Relaxed structures: amorphous La47Al28Hf25 oxynitride with 44% N

A learned potential made each cell by melting and quenching, and DFT then relaxed it at 0 K.

A cell of the glass, with its volume free (Al12Hf11La19N25O31), relaxed in r2SCAN+rVV10:
98
Lattice="11.3146 0 0 0 11.3146 0 0 0 11.3146" pbc="T T T"
Hf 2.624 0.309 0.017
O 2.876 9.505 0.247
La 8.46 7.152 0.306
O 4.237 4.224 0.422
N 1.621 2.101 0.503
N 10.592 6.02 0.512
Al 2.55 3.687 0.741
Al 9.735 4.295 0.703
N 8.534 1.076 0.814
O 5.791 7.375 0.754
N 7.841 4.675 0.885
O 9.908 9.162 0.943
Hf 8.324 10.47 1.334
La 10.983 0.983 1.358
La 5.516 1.064 1.471
N 6.307 10.127 1.78
N 3.194 0.371 1.97
La 5.864 5.165 1.962
N 1.142 7.846 1.988
Hf 0.566 5.896 2.132
Al 6.123 8.358 2.223
N 10.494 3.561 2.262
N 2.038 4.349 2.394
La 2.868 9.382 2.656
O 6.038 3.045 2.946
N 7.675 7.752 2.913
La 8.42 2.729 3.072
Al 0.648 3.237 3.257
O 4.725 8.058 3.314
La 10.315 8.417 3.257
N 9.338 10.958 3.252
O 0.858 1.461 3.521
Al 2.659 1.086 3.602
O 11.081 6.183 3.936
O 5.705 0.517 3.981
Al 2.903 4.183 4.027
O 7.991 5.008 4.193
Al 5.421 2.24 4.372
N 3.594 2.519 4.413
Al 7.69 6.731 4.442
La 7.436 9.987 4.583
O 3.69 5.633 4.697
N 2.923 10.953 4.733
O 1.231 3.925 4.836
Hf 10.402 0.392 5.004
N 9.547 2.263 5.143
N 0.066 9.495 5.069
Hf 4.5 7.643 5.255
N 8.744 7.85 5.512
La 9.881 4.64 5.625
O 6.199 6.606 5.56
Hf 4.617 0.145 5.766
N 5.356 9.494 5.938
N 5.982 2.075 6.121
La 1.489 6.081 6.107
Hf 1.607 10.143 6.136
O 9.003 10.766 6.228
N 2.779 8.069 6.35
N 0.506 0.552 6.631
La 5.317 4.38 6.608
Hf 10.198 8.682 6.656
La 1.867 2.535 6.908
La 8.153 1.87 7.117
O 10.761 6.793 7.118
O 7.963 4.302 7.303
O 3.013 4.738 7.307
O 0.155 4.161 7.446
O 3.763 0.727 7.48
La 7.675 6.865 7.67
Al 5.376 9.479 7.746
N 0.938 9.532 8.112
O 6.296 11.026 8.086
Al 2.401 8.398 8.189
O 9.256 8.764 8.443
O 5.67 5.827 8.495
Hf 0.173 0.079 8.688
O 6.558 8.611 8.688
O 3.95 9.084 8.71
O 4.787 3.303 8.815
Hf 5.236 1.375 8.924
Hf 8.081 10.242 8.958
N 9.503 0.413 9.101
O 1.233 1.763 9.075
La 10.97 5.507 9.228
O 1.858 7.039 9.209
N 7.176 1.971 9.542
La 3.59 5.332 9.494
O 8.681 6.059 9.597
La 7.026 4.237 9.817
Al 8.841 1.672 10.365
Al 0.692 2.809 10.389
O 1.627 4.356 10.532
N 4.533 0.498 10.625
N 10.157 3.092 10.579
La 5.194 9.285 10.753
O 7.698 9.696 10.787
O 0.658 10.959 10.793
La 0.695 8.565 11.071

A cell of the glass, with its volume free (Al12Hf10La21N25O32), relaxed in r2SCAN+rVV10:
100
Lattice="11.4671 0 0 0 11.4671 0 0 0 11.4671" pbc="T T T"
N 11.059 0.847 0.149
N 0.246 4.005 0.105
O 3.173 4.688 0.116
La 4.762 2.78 0.39
Al 1.372 1.017 0.533
La 4.598 10.034 0.883
Al 7.976 2.834 0.987
N 2.141 10.813 0.955
O 6.709 4.209 1.141
Al 7.971 11.076 1.205
La 10.11 5.479 1.35
Al 2.804 7.241 1.358
Hf 6.421 6.195 1.524
Hf 1.764 3.939 1.564
N 1.306 6.131 1.615
N 9.713 10.452 1.611
N 7.331 1.251 1.766
Hf 0.531 9.598 1.904
O 4.521 6.922 1.978
O 6.871 10 2.04
N 0.934 2.024 2.147
N 9.266 3.351 2.178
Hf 10.583 0.899 2.369
O 3.526 3.029 2.385
O 2.188 8.411 2.601
N 7.991 6.611 2.685
N 4.414 10.772 3.029
La 2.565 0.784 3.379
N 0.437 11.022 3.367
Hf 6.245 0.104 3.454
O 11.333 8.361 3.523
O 1.488 4.431 3.596
Hf 1.065 6.53 3.587
Hf 8.023 2.604 3.709
La 8.737 8.921 3.708
O 10.489 5.791 3.761
O 6.072 2.018 4.026
N 9.608 1.42 4.171
Al 8.664 5.789 4.218
La 3.908 8.572 4.221
La 11.001 3.495 4.382
La 3.813 4.179 4.369
N 2.893 6.417 4.741
N 7.592 10.717 4.823
N 8.417 4.149 5.052
Hf 0.51 9.774 5.084
O 2.842 1.989 5.447
O 8.233 7.054 5.41
O 5.024 0.014 5.859
O 5.537 8.868 5.923
O 5.001 3.247 6.132
N 2.227 9.075 6.103
N 10.341 9.292 6.134
Al 6.442 10.405 6.157
O 0.533 0 6.327
La 9.432 0.438 6.291
Al 4.427 1.597 6.272
O 0.153 5.492 6.345
O 11.018 2.656 6.544
La 6.092 6.786 6.816
Al 8.151 3.778 6.882
La 2.103 6.673 6.948
La 9.777 7.113 7.155
O 7.938 2.051 7.34
La 1.543 1.732 7.405
Al 11.024 4.21 7.41
O 6.686 4.627 7.565
La 3.989 9.979 7.672
O 6.759 10.594 7.896
N 3.987 1.559 8.121
Hf 4.868 3.744 8.115
N 9.398 4.566 8.059
N 3.827 5.472 8.116
La 0.253 9.946 8.196
O 7.742 7.115 8.289
O 0.803 3.778 8.598
O 5.1 8.193 8.652
O 0.404 7.498 8.77
O 10.357 0.237 8.997
La 6.924 1.207 9.309
N 2.367 10.718 9.332
O 9.635 8.991 9.434
La 7.254 8.862 9.655
Al 3.436 0.753 9.773
La 7.772 5.019 9.766
N 5.78 3.427 9.881
La 10.611 2.523 10.054
La 1.277 5.418 10.238
La 4.459 6.538 10.233
Al 10.803 7.892 10.18
O 4.93 0.389 10.702
O 8.416 2.781 10.749
O 10.171 6.381 10.693
O 2.509 1.818 10.871
Al 1.983 9.682 10.886
Hf 10.108 10.687 10.918
O 7.997 10.932 10.883
N 6.665 6.923 11.141
N 3.056 8.179 11.249
N 0.172 9.21 11.175

A cell of the glass, with its volume free (Al11Hf11La19N24O31), relaxed in r2SCAN+rVV10:
96
Lattice="11.3564 0 0 0 11.3564 0 0 0 11.3564" pbc="T T T"
La 8.959 2.083 0.097
O 1.771 2.808 0.329
O 4.954 3.084 0.313
Al 3.193 3.833 0.302
O 7.548 4.24 0.6
O 10.412 4.366 0.633
N 5.269 6.21 0.59
O 5.929 9.867 0.713
O 8.604 6.994 0.821
N 10.74 1.115 1.211
N 11.063 8.769 1.163
Hf 3.29 6.501 1.272
La 5.203 0.67 1.714
Hf 5.782 4.492 1.681
La 6.644 7.949 1.81
O 7.601 1.232 1.912
Hf 8.999 5.147 1.88
N 3.464 4.62 2.231
La 0.443 3.01 2.328
Al 1.053 8.858 2.472
Al 9.956 8.083 2.578
O 1.997 10.368 2.582
N 2.265 7.465 2.756
O 8.498 9.118 2.786
O 2.956 1.598 2.906
O 7.018 5.661 2.873
La 10.137 11.134 2.963
N 5.71 3.005 3.245
N 9.229 3.552 3.21
O 9.947 6.405 3.185
Hf 7.657 2.328 3.639
Al 2.027 0.327 3.769
N 11.117 8.97 3.834
Hf 3.802 3.178 3.859
O 5.675 8.037 3.883
O 5.433 11.115 3.888
O 0.468 1.162 4.039
Hf 2.25 5.838 4.142
N 1.034 4.273 4.386
La 3.52 9.111 4.398
O 8.542 0.612 4.501
La 7.137 9.875 4.902
O 3.941 5.101 4.959
La 10.151 4.767 5.091
La 6.057 6.182 5.065
Al 0.138 7.943 5.195
N 2.437 11.013 5.469
N 1.784 7.325 5.557
O 7.429 2.754 5.716
N 3.471 2.491 5.788
O 5.079 9.558 6.017
La 1.112 1.872 6.224
O 7.946 5.446 6.168
O 10.32 7.207 6.231
La 4.724 0.523 6.37
Hf 8.738 1.14 6.467
O 10.328 2.939 6.58
O 7.221 7.913 6.79
N 7.258 11.252 7.018
O 10.493 0.259 7.227
Al 2.321 6.892 7.239
La 3.765 4.104 7.284
N 4.224 6.977 7.301
Hf 7.44 3.903 7.517
Hf 8.856 6.874 7.46
Hf 5.423 8.569 7.725
La 1.623 10.203 7.751
O 1.9 5.277 7.922
N 8.273 2.225 8.267
Al 9.869 3.114 8.313
O 2.542 0.93 8.365
N 9.122 4.894 8.442
O 1.729 7.991 8.475
Al 7.22 0.72 8.742
N 4.301 10.089 8.653
N 5.993 4.504 8.854
Al 10.306 0.345 9.043
N 5.502 1.482 9.017
Al 3.976 0.479 9.344
O 9.08 7.676 9.273
N 10.931 2.146 9.474
La 4.085 6.213 9.628
O 5.866 7.952 9.684
N 0.035 10.281 9.729
O 3.503 3.705 9.765
N 8.575 0.084 9.904
Al 5.21 3.083 9.852
La 0.691 4.182 10.046
La 7.545 6.01 10.301
La 0.808 7.905 10.576
Hf 4.514 9.53 10.686
La 9.189 9.473 10.857
N 3.681 11.352 11.108
N 2.225 5.587 11.197
O 3.113 8.197 11.222
La 1.266 0.47 11.258

A cell of the glass, with its volume free (Al12Hf10La21N25O32), relaxed in r2SCAN+rVV10:
100
Lattice="11.5941 0 0 0 11.5941 0 0 0 11.5941" pbc="T T T"
N 9.579 7.167 0.102
O 10.814 10.017 0.131
O 3.232 0.586 0.16
La 2.909 5.555 0.151
O 8.193 9.796 0.483
Al 6.992 1.363 0.671
N 8.807 1.643 0.745
O 1.025 6.85 0.811
O 6.466 3.081 0.953
Hf 10.312 0.287 1.087
Hf 8.561 3.868 1.055
O 5.715 9.395 1.166
La 4.196 2.572 1.431
N 10.526 4.541 1.384
O 1.842 3.374 1.566
La 3.753 10.576 1.76
O 11.515 1.655 1.922
La 5.549 7.119 1.893
N 6.156 0.449 2.024
N 7.516 5.56 2.161
Hf 7.356 10.255 2.227
Al 0.178 3.502 2.267
O 4.131 4.91 2.319
O 1.477 10.761 2.472
La 9.309 7.077 2.631
O 3.578 8.208 2.737
La 1.217 8.435 2.744
N 9.308 11.136 2.807
O 8.483 3.124 3.234
Hf 6.861 4.262 3.576
N 7.333 8.662 3.568
Al 5.582 1.006 3.721
O 3.981 0.211 3.833
La 1.341 1.108 3.849
Hf 8.515 1.15 3.75
N 5.371 2.837 3.893
Al 4.117 4.31 4.026
O 10.93 8.438 4.02
N 0.303 3.537 4.066
N 6.92 0.111 4.644
O 1.652 6.43 4.603
O 5.292 5.594 4.654
O 9.52 6.241 4.842
Al 6.91 9.819 5.011
Al 1.384 4.682 5.072
La 3.559 7.675 5.247
N 2.382 9.698 5.217
La 10.239 10.303 5.226
N 2.963 3.673 5.323
La 9.966 3.904 5.386
O 7.599 4.489 5.442
Al 3.91 10.791 5.353
N 9.493 1.298 5.469
N 5.268 9.554 5.732
La 7.492 6.839 5.781
La 11.294 7.25 6.207
N 0.698 0.877 6.272
N 8.201 9.65 6.359
La 5.691 3.64 6.638
N 0.397 4.978 6.648
N 3.474 0.391 6.699
Hf 2.547 2.232 6.846
Hf 1.639 10.678 6.889
Al 10.63 1.341 6.95
La 7.417 0.344 7.101
N 11.522 9.528 7.144
O 9.122 7.161 7.452
Al 5.368 9.184 7.521
O 3.989 8.057 7.723
O 10.405 2.924 7.815
Al 8.385 8.721 7.925
O 7.238 2.395 8.025
O 9.715 0.311 8.1
N 4.235 2.728 8.129
O 6.206 5.261 8.338
N 6.648 8.077 8.348
Hf 0.179 4.264 8.485
O 5.58 10.604 8.589
N 1.636 2.781 8.685
O 1.927 10.927 8.942
Hf 4.93 6.722 8.967
Al 3.142 3.757 9.207
O 3.313 5.512 9.152
La 3.958 0.54 9.283
O 10.673 5.707 9.431
La 11.272 10.504 9.376
La 8.431 6.223 9.628
O 8.982 9.148 9.582
La 9.054 1.985 9.797
La 6.06 3.437 10.047
La 6.429 9.381 10.514
O 6.534 1.055 10.58
N 8.361 4.116 10.645
O 1.009 4.544 10.627
O 10.998 0.922 10.723
N 3.761 3.379 10.917
N 5.206 7.095 10.944
La 1.365 2.136 11.19
Al 9.516 8.915 11.329
Hf 11.163 5.81 11.5

A cell of the glass, with its volume free (Al12Hf11La19N25O31), relaxed in r2SCAN+rVV10:
98
Lattice="11.3137 0 0 0 11.3137 0 0 0 11.3137" pbc="T T T"
N 2.985 7.247 0.065
O 10.126 1.08 0.186
O 9.202 4.428 0.394
N 0.717 5.125 0.486
O 4.207 4.248 0.876
La 7.133 8.489 0.94
O 6.376 10.867 0.914
La 1.28 0.667 1.128
O 6.394 6.122 1.242
Al 10.359 5.492 1.284
O 2.763 10.147 1.319
O 3.963 1.534 1.37
Al 9.986 8.673 1.421
O 0.409 8.863 1.412
La 8.222 0.857 1.498
N 9.359 6.964 1.694
La 4.215 6.361 2.005
O 7.259 2.935 2.07
Al 1.177 4.482 2.137
O 1.463 2.729 2.246
N 9.033 9.791 2.546
La 4.773 10.995 2.601
La 7.752 5.121 2.79
N 10.823 4.705 2.928
La 3.971 3.084 3.287
O 2.42 5.108 3.297
La 1.778 9.047 3.274
N 6.185 9.077 3.316
O 9.339 1.102 3.63
Al 7.982 8.919 3.863
Al 9.991 10.729 3.869
N 0.547 11.054 3.915
O 5.482 1.304 4.144
La 11.118 2.668 4.147
N 3.582 7.538 4.189
N 5.75 5.015 4.345
La 10.198 6.23 4.537
O 7.927 7.167 4.456
Al 4.866 8.809 4.593
La 7.492 2.299 4.779
N 0.714 7.601 4.781
N 3.757 10.378 5.007
N 2.909 2.027 5.114
O 9.108 4.02 5.136
Hf 2.328 6.255 5.124
O 9.101 9.687 5.106
Al 6.439 6.6 5.285
Hf 1.822 0.214 5.522
O 5.778 8.166 6.021
Hf 4.605 1.046 6.113
O 0.706 4.842 6.148
O 0.236 1.593 6.159
Al 5.387 4.453 6.162
O 3.675 5.044 6.516
N 8.216 1.067 6.622
Hf 0.421 8.42 6.634
N 5.828 2.732 6.72
N 6.649 5.653 6.854
N 1.948 7.159 7.125
La 7.864 10.046 7.1
N 1.422 10.13 7.055
La 2.064 3.03 7.289
O 10.454 6.976 7.285
La 3.679 9.198 7.293
La 8.764 4.599 7.422
N 3.057 0.841 7.534
Hf 10.062 1.243 7.516
O 5.702 11.22 7.589
Al 0.562 5.769 7.769
Al 3.181 6.024 7.984
N 10.081 10.633 8.124
Hf 7.009 1.728 8.282
Hf 6.429 6.916 8.39
O 7.93 8.175 8.398
N 4.428 7.1 8.644
O 0.409 1.727 8.744
N 8.806 2.663 8.805
O 10.599 5.007 8.81
Hf 1.687 11.311 8.839
N 2.009 5.044 8.987
O 7.672 0.068 9.55
O 7.53 5.736 9.545
N 3.099 9.686 9.643
La 9.611 7.194 9.744
N 5.594 2.283 10.041
O 0.642 7.489 10.023
Al 4.085 8.05 10.142
Hf 9.682 10.849 10.117
La 5.296 11.031 10.148
La 10.834 3.274 10.344
O 2.364 1.479 10.452
O 5.703 8.643 10.471
O 0.544 10.589 10.484
Al 1.691 6.061 10.565
Hf 3.879 2.658 11.059
La 6.944 4.117 11.09
Hf 1.665 8.929 11.089
N 9.251 9.156 11.059

A cell of the glass, with its volume free (Al12Hf10La20N24O32), relaxed in r2SCAN+rVV10:
98
Lattice="11.3475 0 0 0 11.3475 0 0 0 11.3475" pbc="T T T"
O 5.675 0.005 0.014
O 8.798 8.392 0.021
Hf 7.261 10.038 0.076
La 1.198 6.192 0.195
La 4.102 8.999 0.197
La 7.008 1.946 0.527
Al 4.119 0.8 0.887
O 0.727 0.349 0.973
O 3.14 2.374 0.992
La 4.551 4.803 1.054
Hf 10.014 0.004 1.162
O 9.969 2.203 1.155
O 10.442 6.448 1.231
O 6.273 8.692 1.175
O 6.856 5.786 1.514
Al 9.768 8.063 1.505
O 10.74 9.495 1.716
N 8.013 11.023 1.723
O 3.582 10.77 1.935
O 5.301 1.592 2.118
La 1.227 2.631 2.08
O 2.036 4.996 2.321
O 3.538 7.738 2.345
O 7.846 3.07 2.484
La 8.893 5.283 2.603
Al 9.388 2.286 2.891
La 1.543 10.009 2.94
O 8.82 7.727 2.965
La 6.005 7.42 3.057
N 9.94 0.633 3.459
O 4.693 5.415 3.509
Hf 2.688 6.404 3.551
Hf 8.258 10.849 3.725
La 5.966 2.944 3.892
O 10.065 3.559 3.906
O 1.004 7.582 3.898
N 1.391 0.918 4.062
La 4.76 11.142 4.137
N 7.017 0.817 4.49
O 7.585 6.108 4.592
O 3.114 9.6 4.729
Al 8.611 7.563 4.756
Al 11.11 0.462 4.892
N 4.149 1.842 5.248
N 8.005 9.285 5.163
Al 0.206 8.072 5.398
N 11.089 9.971 5.441
Al 2.387 1.427 5.513
N 3.029 6.287 5.608
O 5.329 7.827 5.55
La 5.35 5.542 5.949
N 9.917 7.451 6.091
Hf 3.365 8.263 6.184
Al 9.494 9.389 6.249
N 6.545 3.286 6.3
La 9.431 3.266 6.273
O 1.603 2.773 6.523
N 10.535 1.186 6.595
O 5.492 10.526 6.634
La 7.115 0.775 6.821
Al 4.763 2.657 6.768
N 1.357 8.29 6.826
N 2.068 0.211 6.999
Al 0.877 10.15 6.954
La 1.81 5.012 7.136
Al 0.832 1.52 7.503
La 6.546 8.604 7.462
O 3.989 4.044 7.561
O 10.778 4.607 7.556
O 8.955 10.191 7.778
O 5.204 1.644 8.152
Hf 9.766 6.276 8.241
O 5.703 6.328 8.296
N 3.744 8.479 8.296
La 4.043 10.998 8.395
N 8.569 2.101 8.649
Hf 9.88 0.591 8.66
O 8.465 7.788 8.652
La 6.653 3.817 8.819
N 0.229 10.008 8.753
Hf 1.496 8.204 8.889
O 2.408 6.252 9.085
Al 4.152 6.807 9.137
N 0.37 1.509 9.304
N 8.634 5.115 9.488
N 11.053 7.26 9.457
Hf 9.785 9.035 9.551
O 6.349 9.162 9.787
La 2.991 2.828 10.014
La 10.356 3.468 10.206
N 3.096 0.406 10.505
Hf 1.213 11.141 10.455
La 7.056 6.773 10.627
N 9.354 10.922 10.553
N 5.493 3.386 10.817
O 1.799 9.068 10.807
N 4.493 6.662 10.938
N 1.145 4.031 10.995
